Relaxed structures from a DFT study of interstitial H near the interface of nitrided SiO2 on 4H-SiC(11-20)

They can include metastable forms and reference structures, such as a clean host or a free molecule. Learned potentials proposed many of the starting structures, and made any amorphous part.

A periodic cell (C68H5N12O60Si107, net moment 1 μB), relaxed in r2SCAN:
252
Lattice="10.6618 0 0 0 10.0772 0 0.2082 1.0451 27.3764" pbc="T T T"
Si 2.63 0.169 0.624
C 2.717 2.119 0.577
Si 0.946 2.874 0.664
Si 9.956 5.385 0.723
Si 6.19 7.808 0.742
C 6.3 9.679 0.693
Si 8.007 0.394 0.754
Si 6.258 2.84 0.793
N 0.872 4.643 0.848
Si 4.581 5.269 0.778
Si 0.932 7.836 0.78
N 0.996 9.596 0.842
N 7.852 2.143 0.904
N 6.21 4.596 0.887
N 4.617 7.029 0.877
N 9.998 7.137 0.882
C 0.036 2.12 2.142
C 8.927 4.661 2.124
C 7.203 7.16 2.149
C 3.616 9.651 2.124
Si 0.075 0.234 2.184
Si 5.369 0.252 2.209
C 5.343 2.136 2.249
Si 3.575 2.738 2.221
Si 8.911 2.769 2.192
C 3.58 4.633 2.217
Si 1.82 5.264 2.213
Si 7.156 5.274 2.204
C 1.873 7.143 2.207
Si 3.645 7.75 2.212
Si 8.974 7.796 2.187
C 8.959 9.691 2.156
Si 2.715 0.208 3.716
Si 8.068 0.245 3.748
C 2.691 2.11 3.739
Si 0.915 2.748 3.736
C 0.933 4.639 3.748
Si 9.821 5.276 3.738
C 9.829 7.177 3.74
Si 6.291 7.795 3.736
C 0.935 9.682 3.738
C 6.284 9.685 3.728
C 8.06 2.145 3.753
Si 6.27 2.76 3.775
C 6.283 4.653 3.757
Si 4.492 5.271 3.766
C 4.515 7.166 3.756
Si 0.96 7.794 3.759
Si 0.058 0.233 5.285
Si 5.394 0.236 5.28
C 0.047 2.128 5.284
C 5.379 2.13 5.294
Si 3.6 2.747 5.288
Si 8.937 2.758 5.297
C 3.606 4.636 5.289
C 8.937 4.646 5.275
Si 1.829 5.272 5.286
Si 7.164 5.279 5.292
C 1.842 7.166 5.281
C 7.175 7.173 5.268
Si 3.617 7.795 5.282
Si 8.95 7.799 5.285
C 3.614 9.683 5.263
C 8.945 9.684 5.275
C 2.715 2.131 6.827
C 8.047 2.134 6.834
Si 0.941 2.755 6.825
Si 6.27 2.76 6.829
C 0.944 4.643 6.822
C 6.276 4.648 6.826
Si 4.499 5.275 6.826
Si 9.833 5.28 6.817
C 4.504 7.171 6.818
C 9.837 7.171 6.814
Si 0.949 7.797 6.816
Si 6.28 7.8 6.813
C 0.95 9.684 6.827
C 6.279 9.685 6.812
Si 2.724 10.317 6.819
Si 8.053 10.315 6.818
C 1.843 7.172 8.346
C 7.175 7.173 8.341
Si 8.95 7.798 8.347
Si 5.389 10.315 8.347
C 5.381 2.134 8.36
C 10.714 2.132 8.363
Si 3.605 2.759 8.367
Si 8.94 2.757 8.371
C 3.609 4.647 8.362
C 8.944 4.645 8.357
Si 1.834 5.277 8.357
Si 7.169 5.282 8.357
Si 3.62 7.8 8.358
C 3.613 9.687 8.357
C 8.949 9.686 8.356
Si 0.064 10.315 8.37
C 2.714 2.134 9.917
C 8.045 2.135 9.912
Si 0.935 2.754 9.903
Si 6.269 2.762 9.891
C 0.943 4.643 9.896
C 6.278 4.651 9.896
Si 4.504 5.282 9.892
Si 9.829 5.275 9.894
C 4.514 7.177 9.898
C 9.844 7.17 9.881
Si 0.96 7.796 9.884
Si 6.289 7.802 9.875
C 0.952 9.684 9.921
C 6.284 9.689 9.88
Si 2.726 10.315 9.902
Si 8.06 10.319 9.896
C 5.385 2.148 11.426
C 10.707 2.128 11.443
C 8.929 4.641 11.444
C 3.625 4.657 11.434
Si 1.839 5.269 11.422
Si 7.156 5.287 11.43
C 1.855 7.175 11.41
C 7.183 7.184 11.409
Si 3.635 7.801 11.438
Si 8.972 7.801 11.415
C 8.946 9.692 11.438
Si 5.405 10.323 11.408
Si 8.923 2.747 11.458
Si 3.597 2.765 11.453
C 3.618 9.697 11.453
Si 10.723 10.306 11.468
Si 9.85 5.284 12.949
C 2.669 2.145 13.04
C 8.023 2.126 13.042
Si 0.894 2.722 13.006
Si 6.255 2.773 12.976
C 0.936 4.627 12.975
C 6.271 4.662 13.015
Si 4.487 5.291 12.99
C 4.559 7.174 13.011
C 9.894 7.171 12.952
Si 1 7.79 12.962
Si 6.325 7.8 12.965
C 6.299 9.694 12.952
Si 2.712 10.338 12.999
Si 8.075 10.299 13.001
C 0.958 9.678 13.078
N 2.018 7.108 14.236
N 10.58 2.007 14.327
N 5.228 2.147 14.261
N 3.498 4.629 14.315
N 7.328 7.142 14.273
N 9.014 9.581 14.347
Si 1.887 5.372 14.402
Si 8.942 7.819 14.425
Si 5.351 10.459 14.362
Si 8.994 2.765 14.532
Si 3.645 2.876 14.46
C 9.002 4.669 14.544
Si 7.246 5.384 14.455
Si 3.594 7.823 14.468
C 3.657 9.688 14.481
Si 10.601 10.331 14.55
H 3.144 10.043 15.384
O 6.35 10.133 15.586
O 0.926 5.157 15.731
O 9.647 7.114 15.746
H 8.418 2.276 15.806
O 6.464 4.942 15.808
Si 9.986 5.504 15.9
O 4.179 7.323 15.909
O 3.142 2.527 15.998
O 0.434 9.902 16.082
O 4.151 4.69 17.139
Si 5.736 5.059 17.22
Si 6.395 10.021 17.16
Si 3.334 3.324 17.406
O 9.551 5.063 17.407
Si 4.637 7.603 17.423
O 5.141 9.124 17.634
O 7.775 9.335 17.591
Si 0.52 9.987 17.703
O 6.425 1.405 17.807
O 5.833 6.569 17.779
O 0.36 1.457 18.127
O 1.905 3.576 18.1
O 6.406 4.008 18.247
O 1.953 9.474 18.261
O 4.219 2.505 18.508
O 3.425 7.361 18.472
O 10.082 9.158 18.588
Si 5.825 2.576 18.708
Si 0.934 2.663 19.01
Si 9.882 5.033 18.978
Si 8.524 9.291 19.007
O 0.438 6.062 19.32
Si 2.746 8.548 19.323
O 10.328 3.556 19.464
O 7.889 8.036 19.81
O 8.626 5.498 19.908
O 8.248 10.589 19.955
O 3.937 9.363 20.057
O 6.295 2.359 20.231
O 1.78 2.134 20.288
O 1.781 7.959 20.494
Si 0.672 6.824 20.727
Si 8.44 6.869 20.76
Si 7.191 1.227 20.955
O 9.903 7.407 21.248
Si 4.537 9.8 21.48
O 6.118 10.196 21.493
Si 2.287 1.816 21.766
O 3.677 1.018 21.904
O 1.081 5.772 21.907
O 7.476 6.625 22.036
O 8.073 1.985 22.103
O 1.09 0.961 22.485
O 4.298 8.569 22.51
O 9.709 4.175 22.615
O 2.559 3.143 22.661
Si 8.386 3.288 23.01
O 7.055 4.226 23.016
Si 0.215 5.199 23.145
Si 6.844 5.809 23.289
O 5.307 6.304 23.547
Si 4.907 7.873 23.823
O 10.181 6.418 23.959
O 6.367 8.546 24.041
Si 1.008 10.813 24.079
Si 2.251 3.384 24.233
O 1.195 4.596 24.266
O 8.751 2.759 24.513
O 1.948 9.595 24.502
O 10.117 10.504 24.506
O 7.671 6.087 24.68
H 9.594 8.97 24.73
O 1.479 2.081 24.831
O 8.883 8.309 24.996
O 7.568 10.552 24.968
O 3.553 3.678 25.116
Si 9.118 6.604 25.127
O 4.004 8.216 25.126
Si 8.922 1.331 25.214
Si 7.319 8.997 25.212
Si 2.856 9.173 25.788
Si 4.031 3.968 26.644
O 9.537 6.152 26.583
O 6.956 8.394 26.626
O 3.386 10.495 26.606
O 9.164 1.297 26.782
O 5.593 3.458 26.825
H 0.415 3.615 26.797
O 4.11 5.602 26.83
O 1.852 8.37 26.763
H 5.957 11.087 27.193

A periodic cell (C68H5N12O60Si107, net moment 1 μB), relaxed in r2SCAN:
252
Lattice="10.6618 0 0 0 10.0772 0 0.2082 1.0451 27.3764" pbc="T T T"
Si 2.654 0.183 0.603
C 2.729 2.13 0.564
Si 0.956 2.852 0.647
Si 7.999 0.401 0.729
Si 9.948 5.282 0.688
Si 6.17 7.827 0.72
C 6.288 9.696 0.704
Si 6.26 2.854 0.788
N 0.879 4.631 0.849
Si 4.58 5.286 0.781
N 9.975 7.17 0.804
Si 1.014 7.873 0.778
N 1.009 9.612 0.848
N 7.853 2.152 0.904
N 6.208 4.609 0.895
N 4.604 7.04 0.906
C 0.037 2.124 2.138
C 8.928 4.664 2.124
C 7.186 7.172 2.149
C 3.612 9.661 2.123
Si 0.071 0.243 2.191
Si 5.365 0.268 2.21
C 5.344 2.15 2.248
Si 3.579 2.744 2.214
Si 8.907 2.763 2.19
C 3.578 4.641 2.221
Si 1.82 5.258 2.218
Si 7.15 5.284 2.204
C 1.849 7.138 2.215
Si 3.634 7.762 2.225
Si 8.917 7.842 2.244
C 8.954 9.708 2.151
Si 2.717 0.203 3.718
Si 8.066 0.253 3.749
C 2.688 2.113 3.732
Si 0.914 2.748 3.736
C 0.932 4.641 3.75
Si 9.823 5.274 3.736
C 9.835 7.178 3.72
Si 6.283 7.804 3.745
C 0.932 9.688 3.741
C 6.28 9.695 3.732
C 8.056 2.153 3.754
Si 6.265 2.768 3.772
C 6.283 4.662 3.758
Si 4.489 5.277 3.769
C 4.507 7.174 3.764
Si 0.968 7.806 3.765
Si 0.052 0.243 5.285
Si 5.386 0.245 5.284
C 0.044 2.134 5.282
C 5.377 2.138 5.292
Si 3.596 2.751 5.285
Si 8.935 2.762 5.296
C 3.603 4.641 5.291
C 8.935 4.652 5.272
Si 1.827 5.275 5.291
Si 7.16 5.286 5.294
C 1.834 7.168 5.286
C 7.17 7.178 5.269
Si 3.608 7.807 5.287
Si 8.94 7.806 5.285
C 3.612 9.69 5.266
C 8.943 9.688 5.273
C 2.712 2.135 6.824
C 8.044 2.136 6.83
Si 0.938 2.757 6.824
Si 6.266 2.763 6.829
C 0.942 4.645 6.823
C 6.273 4.652 6.826
Si 4.496 5.281 6.829
Si 9.832 5.283 6.819
C 4.502 7.177 6.822
C 9.836 7.175 6.808
Si 0.949 7.801 6.823
Si 6.28 7.805 6.816
C 0.947 9.688 6.826
C 6.276 9.69 6.813
Si 2.724 10.319 6.82
Si 8.053 10.314 6.822
C 1.839 7.175 8.349
C 7.171 7.176 8.343
Si 8.945 7.803 8.346
Si 5.385 10.321 8.348
C 5.378 2.139 8.358
C 10.712 2.135 8.361
Si 3.603 2.761 8.367
Si 8.936 2.759 8.37
C 8.94 4.649 8.355
C 3.606 4.65 8.362
Si 1.831 5.281 8.36
Si 7.165 5.285 8.359
Si 3.615 7.803 8.363
C 3.61 9.69 8.358
C 8.946 9.689 8.356
Si 10.721 10.319 8.372
C 2.712 2.136 9.914
C 8.043 2.137 9.91
Si 0.932 2.755 9.904
Si 6.266 2.764 9.891
C 0.94 4.644 9.895
C 6.275 4.653 9.896
Si 4.5 5.285 9.896
Si 9.826 5.277 9.896
C 4.512 7.18 9.9
C 9.841 7.173 9.88
Si 0.958 7.798 9.888
Si 6.288 7.804 9.881
C 0.949 9.686 9.922
C 6.281 9.691 9.88
Si 2.724 10.315 9.907
Si 8.058 10.32 9.898
C 5.383 2.15 11.423
C 10.705 2.13 11.442
C 8.926 4.642 11.443
C 3.622 4.658 11.434
Si 1.836 5.27 11.425
Si 7.154 5.289 11.433
C 1.852 7.176 11.411
C 7.181 7.185 11.411
Si 3.633 7.802 11.442
Si 8.969 7.802 11.418
C 8.944 9.693 11.438
Si 5.402 10.324 11.41
Si 8.922 2.748 11.46
Si 3.594 2.766 11.455
C 3.615 9.698 11.454
Si 10.721 10.309 11.471
C 2.668 2.146 13.039
C 8.022 2.127 13.04
Si 0.893 2.723 13.008
Si 6.253 2.773 12.977
C 0.934 4.627 12.974
C 6.269 4.663 13.013
Si 4.484 5.292 12.993
Si 9.847 5.285 12.952
C 4.557 7.174 13.013
C 9.892 7.172 12.952
Si 0.999 7.79 12.967
Si 6.323 7.8 12.97
C 6.297 9.694 12.952
Si 2.709 10.338 13.002
Si 8.073 10.299 13.006
C 0.955 9.678 13.077
N 2.017 7.108 14.236
N 10.578 2.006 14.326
N 5.228 2.145 14.258
N 3.496 4.628 14.312
N 7.326 7.14 14.272
N 9.013 9.581 14.347
Si 1.885 5.372 14.406
Si 8.94 7.819 14.43
Si 5.35 10.458 14.367
Si 8.993 2.766 14.534
Si 3.646 2.875 14.465
C 9.001 4.669 14.542
Si 7.245 5.382 14.458
Si 3.593 7.823 14.475
C 3.654 9.688 14.481
Si 10.602 10.33 14.558
H 3.143 10.043 15.386
O 6.349 10.122 15.585
O 0.922 5.155 15.728
O 9.647 7.112 15.744
H 8.414 2.274 15.804
O 6.465 4.931 15.804
Si 9.982 5.501 15.907
O 4.18 7.322 15.909
O 3.148 2.522 15.996
O 0.443 9.898 16.081
O 4.158 4.684 17.13
Si 5.742 5.05 17.223
Si 6.399 10.014 17.163
Si 3.339 3.321 17.409
O 9.542 5.054 17.405
Si 4.641 7.594 17.428
O 5.142 9.117 17.631
O 7.78 9.331 17.585
Si 0.533 9.972 17.709
O 6.423 1.404 17.791
O 5.844 6.564 17.768
O 0.389 1.442 18.129
O 1.905 3.577 18.082
O 6.412 3.999 18.247
O 1.959 9.437 18.262
O 4.225 2.502 18.507
O 3.433 7.337 18.472
O 10.086 9.142 18.574
Si 5.833 2.566 18.713
Si 0.947 2.66 19.009
Si 9.877 5.021 18.981
Si 8.53 9.279 19.006
O 0.435 6.047 19.313
Si 2.747 8.514 19.337
O 10.328 3.539 19.449
O 7.89 8.022 19.796
O 8.62 5.486 19.906
O 8.268 10.585 19.944
O 3.937 9.33 20.064
O 6.31 2.337 20.227
O 1.819 2.154 20.272
O 1.786 7.917 20.501
Si 0.661 6.792 20.735
Si 8.434 6.86 20.762
Si 7.21 1.207 20.957
O 9.899 7.398 21.236
Si 4.561 9.787 21.474
O 6.146 10.155 21.461
Si 2.348 1.836 21.747
O 3.74 1.039 21.863
O 1.043 5.719 21.898
O 7.464 6.619 22.027
O 8.066 1.958 22.119
O 1.165 0.98 22.468
O 4.316 8.584 22.53
O 2.638 3.171 22.626
O 9.687 4.12 22.648
O 7.007 4.209 22.943
Si 8.335 3.272 23.033
Si 0.189 5.16 23.157
Si 6.835 5.787 23.278
O 5.299 6.296 23.545
Si 4.946 7.875 23.83
O 10.179 6.373 23.972
O 6.412 8.502 24.052
Si 1.024 10.847 24.062
Si 2.313 3.396 24.195
O 1.206 4.557 24.25
O 10.139 10.698 24.447
O 1.922 9.594 24.508
O 8.599 2.783 24.567
O 7.683 5.987 24.66
O 1.635 2.066 24.818
O 7.561 10.516 24.989
O 3.6 3.742 25.09
Si 9.09 6.646 25.105
O 4.02 8.226 25.126
O 8.898 8.256 25.122
Si 8.895 1.325 25.187
Si 7.423 8.933 25.203
Si 2.865 9.183 25.753
Si 4.045 3.995 26.622
O 9.528 6.125 26.581
O 6.901 8.41 26.632
O 3.395 10.493 26.608
O 9.155 1.279 26.778
O 5.598 3.478 26.827
H 0.414 3.602 26.787
O 4.108 5.625 26.841
O 1.88 8.378 26.771
H 5.956 11.092 27.192
H 9.734 8.52 27.305

A periodic cell (C68H5N12O60Si107, charge -1), relaxed in r2SCAN:
252
Lattice="10.6618 0 0 0 10.0772 0 0.2082 1.0451 27.3764" pbc="T T T"
Si 10.095 5.491 0.305
Si 2.665 0.2 0.611
C 2.749 2.138 0.58
Si 8.026 0.413 0.741
Si 0.971 2.886 0.666
Si 6.198 7.823 0.718
C 6.314 9.697 0.712
Si 6.287 2.869 0.784
Si 4.599 5.294 0.799
Si 0.953 7.882 0.796
N 7.865 2.156 0.92
N 0.928 4.605 0.884
N 6.213 4.613 0.916
N 4.627 7.047 0.929
N 10.023 7.213 0.874
N 1.036 9.644 0.865
C 8.976 4.691 2.11
C 7.22 7.18 2.147
C 3.635 9.666 2.141
Si 0.086 0.257 2.181
Si 5.39 0.274 2.208
C 0.053 2.132 2.153
Si 3.6 2.76 2.214
Si 8.934 2.831 2.167
C 3.595 4.654 2.24
Si 1.818 5.272 2.208
Si 7.223 5.285 2.181
C 1.877 7.162 2.246
Si 3.647 7.757 2.223
Si 9.002 7.799 2.165
C 8.976 9.711 2.164
C 5.363 2.156 2.252
Si 2.729 0.228 3.715
Si 8.085 0.264 3.731
C 2.706 2.126 3.738
Si 0.928 2.766 3.726
Si 9.825 5.283 3.684
Si 6.315 7.803 3.726
C 6.302 9.698 3.736
C 8.079 2.161 3.754
Si 6.292 2.782 3.763
C 0.946 4.654 3.767
C 6.301 4.673 3.762
Si 4.514 5.282 3.767
C 4.531 7.184 3.779
C 9.841 7.191 3.753
Si 0.962 7.797 3.764
C 0.951 9.693 3.753
Si 0.07 0.249 5.285
Si 5.407 0.248 5.271
C 0.061 2.142 5.286
C 5.394 2.143 5.294
Si 3.612 2.761 5.277
Si 8.949 2.776 5.284
C 3.615 4.65 5.301
C 8.955 4.663 5.278
Si 1.835 5.281 5.288
Si 7.181 5.288 5.285
C 1.853 7.179 5.303
C 7.187 7.185 5.281
Si 3.631 7.804 5.294
Si 8.962 7.805 5.278
C 3.626 9.694 5.274
C 8.957 9.696 5.284
C 2.726 2.141 6.829
C 8.059 2.145 6.834
Si 0.949 2.766 6.818
Si 6.282 2.77 6.822
C 0.952 4.653 6.835
C 6.285 4.658 6.833
Si 4.508 5.284 6.827
Si 9.839 5.287 6.811
C 4.515 7.181 6.839
C 9.846 7.182 6.828
Si 0.96 7.804 6.825
Si 6.292 7.806 6.811
C 0.958 9.693 6.836
C 6.288 9.695 6.819
Si 2.732 10.325 6.815
Si 8.066 10.328 6.815
Si 5.398 10.327 8.347
C 5.39 2.144 8.361
C 10.723 2.14 8.367
Si 3.613 2.766 8.365
Si 8.945 2.766 8.366
C 3.616 4.655 8.371
C 8.949 4.654 8.365
Si 1.839 5.284 8.362
Si 7.174 5.288 8.359
C 1.849 7.18 8.365
C 7.181 7.182 8.354
Si 3.624 7.805 8.367
Si 8.957 7.804 8.354
C 3.62 9.695 8.366
C 8.953 9.694 8.364
Si 0.068 10.324 8.371
C 2.72 2.141 9.918
C 8.051 2.142 9.915
Si 0.94 2.76 9.904
Si 6.274 2.769 9.891
C 0.947 4.649 9.905
C 6.282 4.658 9.903
Si 4.507 5.287 9.898
Si 9.832 5.281 9.899
C 4.519 7.184 9.912
C 9.848 7.177 9.895
Si 0.964 7.8 9.893
Si 6.296 7.807 9.884
C 0.955 9.69 9.928
C 6.287 9.695 9.884
Si 2.732 10.322 9.908
Si 8.065 10.325 9.897
C 10.711 2.134 11.447
C 5.389 2.153 11.428
C 3.626 4.663 11.441
Si 1.84 5.273 11.431
Si 7.158 5.291 11.438
C 1.857 7.18 11.422
C 7.185 7.188 11.421
Si 8.973 7.805 11.425
C 8.947 9.697 11.445
Si 5.406 10.329 11.411
Si 3.6 2.77 11.456
Si 8.927 2.752 11.462
C 8.931 4.646 11.451
Si 3.638 7.804 11.451
C 3.618 9.701 11.46
Si 10.724 10.314 11.475
C 2.671 2.149 13.042
C 8.025 2.131 13.046
Si 0.896 2.726 13.012
Si 6.256 2.775 12.982
C 0.936 4.63 12.982
C 6.272 4.665 13.021
Si 4.487 5.294 13
Si 9.849 5.288 12.96
C 4.56 7.177 13.025
C 9.894 7.175 12.962
Si 1.001 7.793 12.974
Si 6.326 7.802 12.976
C 6.298 9.697 12.954
Si 2.71 10.341 13.004
Si 8.076 10.303 13.009
C 0.956 9.681 13.081
N 2.017 7.11 14.245
N 10.581 2.009 14.331
N 5.229 2.146 14.264
N 3.497 4.63 14.318
N 7.328 7.143 14.281
Si 1.887 5.374 14.413
Si 8.942 7.821 14.438
N 9.013 9.584 14.351
Si 5.348 10.458 14.368
Si 8.996 2.769 14.54
Si 3.646 2.876 14.47
Si 7.244 5.383 14.467
Si 3.592 7.825 14.485
C 3.651 9.69 14.484
C 9.002 4.673 14.552
Si 10.602 10.332 14.563
H 3.144 10.049 15.389
O 6.336 10.099 15.583
O 0.924 5.159 15.735
H 8.418 2.275 15.809
O 6.455 4.935 15.809
O 9.649 7.116 15.751
Si 9.984 5.505 15.92
O 4.167 7.325 15.923
O 3.139 2.521 15.997
O 0.439 9.895 16.082
O 4.142 4.678 17.133
Si 5.727 5.044 17.228
Si 6.384 10.005 17.163
Si 3.322 3.314 17.417
O 9.545 5.064 17.414
Si 4.624 7.589 17.448
O 5.13 9.112 17.644
O 7.769 9.329 17.574
Si 0.521 9.952 17.716
O 6.401 1.406 17.764
O 5.829 6.557 17.774
O 0.394 1.42 18.141
O 1.887 3.563 18.088
O 6.396 3.989 18.245
O 1.936 9.393 18.26
O 4.209 2.494 18.508
O 3.42 7.316 18.49
O 10.066 9.122 18.562
Si 5.818 2.554 18.711
Si 0.932 2.648 19.026
Si 9.86 5.009 18.999
Si 8.511 9.26 19
O 10.294 3.514 19.433
O 0.422 6.015 19.36
Si 2.714 8.484 19.358
O 7.859 7.998 19.764
O 8.593 5.474 19.9
O 8.254 10.567 19.932
O 3.895 9.321 20.064
O 6.299 2.313 20.215
O 1.79 2.165 20.3
O 1.752 7.891 20.519
Si 0.617 6.778 20.784
Si 8.388 6.848 20.759
Si 7.19 1.178 20.954
O 9.847 7.405 21.23
O 6.125 10.117 21.421
Si 4.533 9.789 21.469
O 3.762 1.08 21.816
Si 2.346 1.843 21.773
O 0.965 5.731 21.968
O 7.393 6.606 21.99
O 8.027 1.923 22.117
O 1.203 0.946 22.495
O 4.251 8.615 22.535
O 2.634 3.175 22.648
O 9.673 4.037 22.617
O 6.972 4.197 22.88
Si 8.291 3.249 23.026
Si 10.773 5.107 23.211
Si 6.75 5.773 23.244
O 5.212 6.308 23.464
Si 4.911 7.888 23.819
O 6.378 8.512 24.01
O 10.006 6.216 24.052
Si 1.024 10.834 24.097
Si 2.307 3.397 24.223
O 1.175 4.528 24.267
O 10.126 10.723 24.427
O 8.534 2.769 24.558
O 7.513 5.969 24.646
O 1.907 9.587 24.575
O 1.646 2.057 24.834
O 7.559 10.489 24.98
O 3.595 3.761 25.105
O 8.826 8.172 25.066
O 4.027 8.253 25.131
Si 8.874 1.317 25.189
Si 8.93 6.553 25.204
Si 7.4 8.903 25.18
Si 2.901 9.219 25.802
H 0.353 6.929 26.41
Si 4.055 4.007 26.64
O 6.825 8.418 26.599
O 3.444 10.567 26.599
O 9.037 5.961 26.71
O 9.152 1.314 26.77
O 5.609 3.485 26.833
H 0.438 3.608 26.806
O 4.13 5.634 26.856
O 2.028 8.432 26.889
H 5.983 11.094 27.2
